Relaxed structures from a DFT study of Al on S's site in free-standing monolayer 1T-SnS2

They can include metastable forms and reference structures, such as a clean host or a free molecule. Learned potentials proposed many of the starting structures, and made any amorphous part.

A slab (AlS71Sn36, charge +1), relaxed in rev-vdW-DF2:
108
Lattice="22.0974 0 0 -11.0487 19.1369 0 0 0 19" pbc="T T F"
S 1.959 0.999 7.54
S 5.63 1.062 7.719
S 3.839 4.355 7.692
S -7.312 16.918 7.718
S 11.038 16.852 7.716
S 7.436 4.281 7.838
S 12.897 13.751 7.839
S -3.616 16.971 7.829
S 9.279 1.062 7.877
S 5.507 7.473 7.93
S 9.209 7.46 7.932
S 11.034 10.624 7.933
S 14.734 10.596 7.949
S -5.487 13.757 7.873
S -1.806 13.778 7.949
S 9.174 13.828 7.935
S 12.943 1.072 8.023
S 11.08 4.267 7.953
S 1.757 7.39 8.043
S 12.895 7.439 8.004
S -3.662 10.574 8.017
S -0.018 10.583 8.038
S 3.658 10.619 8.006
S 7.346 10.645 7.964
S 1.856 13.81 7.999
S 5.52 13.846 8.008
S 0.052 17 7.952
S 3.711 17.047 8.042
S 7.362 17.103 8.048
S 14.757 4.27 8.125
S 16.57 7.407 8.122
S 16.606 1.151 8.208
S 20.253 1.196 8.163
S -0.11 4.147 8.166
S -1.895 7.354 8.205
S 18.53 4.183 8.624
Sn 2.083 3.184 8.961
Sn -10.924 18.954 9.008
Sn -7.283 19.087 9.099
Sn 5.604 3.175 9.238
Sn -9.157 15.89 9.245
Sn -5.481 15.918 9.283
Sn -3.636 19.112 9.285
Sn 9.214 3.186 9.376
Sn 3.687 6.394 9.412
Sn 7.363 6.388 9.383
Sn 9.19 9.58 9.434
Sn -3.668 12.745 9.428
Sn -7.36 12.753 9.371
Sn 11.039 12.76 9.386
Sn -1.814 15.93 9.393
Sn 9.196 15.943 9.422
Sn 0.015 19.128 9.433
Sn 12.832 3.197 9.51
Sn 11.019 6.395 9.453
Sn 1.832 9.549 9.512
Sn 5.519 9.575 9.459
Sn 12.861 9.587 9.451
Sn 16.537 9.611 9.504
Sn 0.011 12.746 9.482
Sn 3.683 12.756 9.492
Sn 7.359 12.763 9.461
Sn 1.854 15.94 9.484
Sn 5.533 15.963 9.516
Sn 14.727 -0.001 9.578
Sn 18.455 0.042 9.644
Sn -0.016 6.313 9.646
Sn 14.667 6.415 9.587
Sn -1.842 9.566 9.572
Sn 16.412 3.209 9.762
Sn 18.315 6.502 9.758
Sn -0.542 2.42 10.153
S 3.667 2.075 10.606
S -9.15 18.102 10.622
Al 19.381 3.693 10.703
S -5.536 18.081 10.708
S 7.331 2.098 10.79
S 5.515 5.243 10.81
S -7.355 14.923 10.789
S 11.107 14.927 10.818
S 10.966 2.117 10.929
S 1.907 5.109 10.851
S 9.16 5.301 10.886
S 7.356 8.486 10.912
S 11.013 8.526 10.931
S 9.219 11.713 10.914
S 12.881 11.743 10.885
S -5.556 11.766 10.924
S -3.693 14.905 10.855
S -0.012 14.887 10.94
S -1.867 18.069 10.857
S 9.403 18.116 10.87
S 12.797 5.333 11.002
S 3.692 8.461 10.953
S 14.672 8.576 10.999
S -1.846 11.725 10.981
S 1.843 11.687 10.98
S 5.531 11.69 10.96
S 3.686 14.882 10.983
S 7.405 14.895 10.958
S 1.808 18.059 10.986
S 14.547 2.12 11.108
S 0.022 8.495 11.054
S -3.767 8.662 11.101
S 5.538 18.059 11.058
S 16.435 5.395 11.203
S 18.053 2.054 11.46
S -1.954 5.661 11.458

A slab (AlS71Sn36, net moment 1 μB), relaxed in rev-vdW-DF2:
108
Lattice="22.0974 0 0 -11.0487 19.1369 0 0 0 19" pbc="T T F"
S 19.608 1.127 7.263
S 11.095 16.449 7.591
Sn 10.367 18.757 7.753
S 7.31 16.963 8.012
S 1.28 0.968 8.109
S 16.293 1.127 8.05
S 9.175 13.6 8.174
S 12.781 1.063 8.32
S 14.696 4.3 8.292
S 18.493 4.256 8.26
S 5.501 13.751 8.303
S 12.954 13.766 8.3
S 3.604 16.99 8.252
S 11.011 4.263 8.417
S 0.261 4.434 8.396
S 12.891 7.441 8.393
S 16.605 7.436 8.379
S -1.803 7.475 8.415
S -3.666 10.646 8.431
S 7.346 10.562 8.412
S 11.072 10.584 8.361
S 14.763 10.624 8.403
S -5.515 13.847 8.436
S -1.848 13.823 8.446
S 1.822 13.792 8.398
S -0.046 17.009 8.409
S 9.142 1.068 8.473
S 5.519 7.395 8.547
S 9.195 7.417 8.463
S 1.92 7.47 8.54
S 0.022 10.628 8.462
S 3.697 10.614 8.466
S -3.705 17.049 8.514
S -7.292 17.226 8.531
S 7.325 4.243 8.572
S 5.447 1.072 8.67
S 3.657 4.18 8.729
Sn 18.26 0.095 9.251
Sn 9.188 15.815 9.4
Sn -1.685 3.096 9.636
Sn 14.688 0.003 9.719
Sn 16.57 3.201 9.671
Sn 5.506 15.937 9.676
Sn -9.2 15.976 9.681
Sn 12.894 3.188 9.825
Sn -3.633 6.325 9.838
Sn 14.756 6.374 9.844
Sn 7.361 12.732 9.809
Sn 11.073 12.735 9.759
Sn 1.838 15.94 9.836
Sn 11.047 0.002 9.89
Sn 0.004 6.393 9.933
Sn 11.072 6.383 9.914
Sn -5.501 9.54 9.893
Sn -1.835 9.56 9.927
Sn 9.229 9.567 9.903
Sn 12.914 9.557 9.877
Sn -7.354 12.745 9.882
Sn -3.674 12.744 9.927
Sn 0.003 12.749 9.923
Sn 3.687 12.758 9.881
Sn -1.836 15.936 9.942
Sn 7.411 0.008 10.039
Sn 9.229 3.199 9.972
Sn 7.39 6.392 10.024
Sn 1.858 9.578 9.985
Sn 5.539 9.57 9.972
Sn -5.518 15.926 9.964
Sn 3.702 6.409 10.093
Al 0.433 0.894 10.234
Sn 5.557 3.221 10.18
S 9.627 18.512 10.238
Sn 1.807 3.324 10.288
Sn 3.877 -0.001 10.354
S 18.325 1.941 10.987
S 5.656 18.105 11.02
S 7.443 14.976 11.126
S 10.968 15.006 11.095
S 14.758 2.109 11.214
S -1.824 5.188 11.296
S 16.599 5.244 11.271
S 12.931 5.3 11.343
S 12.866 11.733 11.33
S 9.248 11.766 11.306
S -7.465 14.93 11.335
S 3.734 14.922 11.286
S 1.903 18.075 11.305
S -9.363 18.406 11.299
S 11.102 2.119 11.381
S -3.679 8.451 11.372
S -0.016 8.504 11.438
S 11.081 8.52 11.386
S 14.743 8.485 11.364
S -5.538 11.695 11.389
S -1.839 11.69 11.415
S 1.862 11.73 11.42
S 5.57 11.764 11.379
S -3.681 14.853 11.432
S 0.033 14.888 11.389
S -1.778 18.061 11.447
S 7.472 2.118 11.536
S 9.267 5.33 11.456
S 3.722 8.572 11.513
S 7.416 8.554 11.455
S 5.58 5.39 11.587
S 1.837 5.459 11.624
S -5.394 17.967 11.62
S 3.878 2.115 11.737

A slab (AlS71Sn36, charge -1), relaxed in rev-vdW-DF2:
108
Lattice="22.0974 0 0 -11.0487 19.1369 0 0 0 19" pbc="T T F"
S -1.841 13.821 7.939
S 1.841 13.821 7.937
S -0.001 17.01 7.937
S 3.676 17.007 7.95
S 20.176 1.015 8.035
S 5.542 1.064 8.013
S 9.212 1.061 7.956
S 12.884 1.061 7.954
S 16.554 1.063 8.007
S 7.362 4.257 7.993
S 11.049 4.257 7.962
S 14.737 4.256 7.992
S 5.525 7.437 7.994
S 9.206 7.441 7.974
S 12.894 7.441 7.974
S 16.574 7.438 7.994
S -1.849 7.457 8.013
S 1.851 7.458 8.014
S -3.683 10.637 7.958
S 0 10.638 7.954
S 3.684 10.637 7.957
S 7.37 10.63 7.963
S 11.05 10.635 7.974
S 14.73 10.63 7.965
S -5.519 13.819 7.958
S 5.52 13.817 7.955
S 9.212 13.823 7.993
S 12.887 13.824 7.994
S -7.357 16.996 8.013
S -3.677 17.008 7.954
S 7.356 16.993 8.008
S 1.919 1.026 8.054
S 0.009 4.341 8.053
S 3.699 4.262 8.069
S 18.392 4.267 8.056
S 11.049 16.982 8.055
Sn 12.878 3.184 9.449
Sn -3.68 12.76 9.432
Sn 0 12.761 9.421
Sn 3.681 12.759 9.429
Sn -1.839 15.947 9.421
Sn 1.839 15.946 9.419
Sn 0 19.134 9.429
Sn 5.572 3.171 9.529
Sn 9.221 3.184 9.451
Sn 16.527 3.169 9.526
Sn 20.144 3.253 9.532
Sn -3.687 6.428 9.529
Sn 0.001 6.393 9.534
Sn 3.69 6.43 9.53
Sn 7.37 6.381 9.478
Sn 11.05 6.382 9.456
Sn 14.73 6.381 9.476
Sn -5.525 9.583 9.453
Sn -1.84 9.581 9.457
Sn 1.842 9.582 9.457
Sn 5.527 9.583 9.452
Sn 9.21 9.568 9.457
Sn 12.889 9.568 9.457
Sn 7.355 12.75 9.451
Sn -7.354 12.75 9.453
Sn 11.049 12.755 9.477
Sn -9.167 15.919 9.529
Sn -5.513 15.943 9.456
Sn 5.513 15.941 9.452
Sn 9.167 15.918 9.526
Sn 11.047 19.007 9.532
Sn -7.354 19.131 9.532
Sn -3.672 19.131 9.456
Sn 3.672 19.13 9.452
Sn 7.353 19.129 9.524
Sn 1.956 3.257 9.569
S 11.05 2.118 10.93
S 9.224 5.318 10.942
S 12.877 5.317 10.941
S 7.376 8.518 10.943
S 11.05 8.505 10.94
S 14.724 8.517 10.943
S -5.516 11.699 10.933
S -1.841 11.718 10.922
S 1.842 11.718 10.921
S 5.518 11.7 10.931
S 9.202 11.682 10.942
S 12.896 11.681 10.943
S -3.663 14.874 10.922
S 0.001 14.885 10.905
S 3.664 14.874 10.919
S -1.821 18.063 10.92
S 1.822 18.063 10.918
Al -0.012 2.118 10.963
S 7.443 2.127 10.964
S 14.657 2.126 10.961
S 18.232 2.073 11.05
S 5.556 5.334 10.983
S 16.544 5.332 10.98
S -3.72 8.57 10.965
S 0.001 8.566 10.96
S 3.722 8.572 10.965
S -7.328 14.821 10.965
S 7.328 14.82 10.962
S 11.048 14.851 10.981
S 9.07 17.942 11.05
S -5.472 18.044 10.959
S 5.473 18.044 10.953
S 3.872 2.075 11.062
S -1.887 5.498 11.054
S 1.892 5.506 11.063
S -9.074 17.944 11.053

A slab (AlS71Sn36, charge -2, net moment 1 μB), relaxed in rev-vdW-DF2:
108
Lattice="22.0974 0 0 -11.0487 19.1369 0 0 0 19" pbc="T T F"
S 1.982 0.983 7.847
S 20.115 0.983 7.843
S 0.001 4.412 7.844
S -3.689 10.641 7.946
S 0 10.647 7.927
S 3.688 10.64 7.945
S -5.52 13.813 7.948
S -1.843 13.822 7.924
S 1.842 13.821 7.923
S 5.519 13.812 7.946
S -3.669 17.004 7.933
S -0.001 17.013 7.926
S 3.669 17.003 7.93
S 5.561 1.061 7.971
S 9.217 1.063 7.952
S 12.879 1.064 7.95
S 16.535 1.062 7.967
S 3.701 4.262 8.014
S 7.356 4.254 7.994
S 11.048 4.256 7.974
S 14.74 4.254 7.992
S 18.395 4.263 8.01
S 5.521 7.431 7.99
S 9.204 7.439 7.983
S 12.894 7.439 7.983
S 16.576 7.432 7.99
S -1.859 7.474 7.965
S 1.858 7.474 7.965
S 7.369 10.63 7.969
S 11.049 10.636 7.981
S 14.728 10.63 7.97
S 9.214 13.829 7.99
S 12.883 13.83 7.991
S -7.346 16.981 7.969
S 7.346 16.98 7.966
S 11.049 16.991 8.013
Sn -0.001 0.009 9.363
Sn 11.048 -0.001 9.425
Sn -1.835 3.184 9.36
Sn 1.834 3.185 9.365
Sn -1.838 9.573 9.432
Sn 1.838 9.573 9.432
Sn 5.519 9.573 9.449
Sn -3.682 12.758 9.421
Sn 0 12.757 9.401
Sn 3.682 12.758 9.419
Sn 7.359 12.761 9.45
Sn -5.519 15.948 9.437
Sn -1.842 15.948 9.405
Sn 1.842 15.948 9.403
Sn 5.518 15.948 9.434
Sn -3.68 19.131 9.439
Sn 3.68 19.132 9.436
Sn 3.682 0.001 9.46
Sn 18.415 0.001 9.456
Sn 5.525 3.159 9.507
Sn 9.208 3.182 9.456
Sn 12.889 3.182 9.454
Sn 16.572 3.159 9.503
Sn -3.657 6.395 9.502
Sn 0 6.377 9.456
Sn 3.657 6.395 9.503
Sn 7.353 6.372 9.477
Sn 11.049 6.379 9.464
Sn 14.744 6.372 9.476
Sn -5.519 9.573 9.45
Sn 9.207 9.569 9.462
Sn 12.89 9.569 9.462
Sn -7.359 12.761 9.451
Sn 11.049 12.773 9.475
Sn -9.18 15.963 9.505
Sn 9.18 15.963 9.503
S 7.418 2.127 10.95
S 11.049 2.116 10.931
S 14.68 2.127 10.947
S 9.216 5.318 10.946
S 12.882 5.318 10.946
S 7.371 8.513 10.943
S 11.049 8.506 10.946
S 14.726 8.513 10.943
S -3.709 8.55 10.943
S 0 8.555 10.915
S 3.709 8.551 10.943
S -5.515 11.7 10.926
S -1.841 11.715 10.902
S 1.841 11.715 10.902
S 5.515 11.7 10.925
S 9.204 11.687 10.943
S 12.893 11.686 10.943
S -7.341 14.838 10.946
S 7.34 14.838 10.944
S -3.664 14.873 10.905
S 0 14.883 10.887
S 3.665 14.873 10.903
S -5.482 18.048 10.921
S 5.481 18.048 10.917
S -1.823 18.062 10.908
S 1.824 18.062 10.906
S 3.825 2.043 10.997
S 18.272 2.043 10.992
S 5.532 5.322 10.967
S 16.565 5.321 10.965
S -1.84 5.48 10.992
S 1.84 5.481 10.994
S 11.048 14.875 10.965
S -9.064 17.993 10.996
S 9.061 17.992 10.993
Al -0.003 2.127 11.157
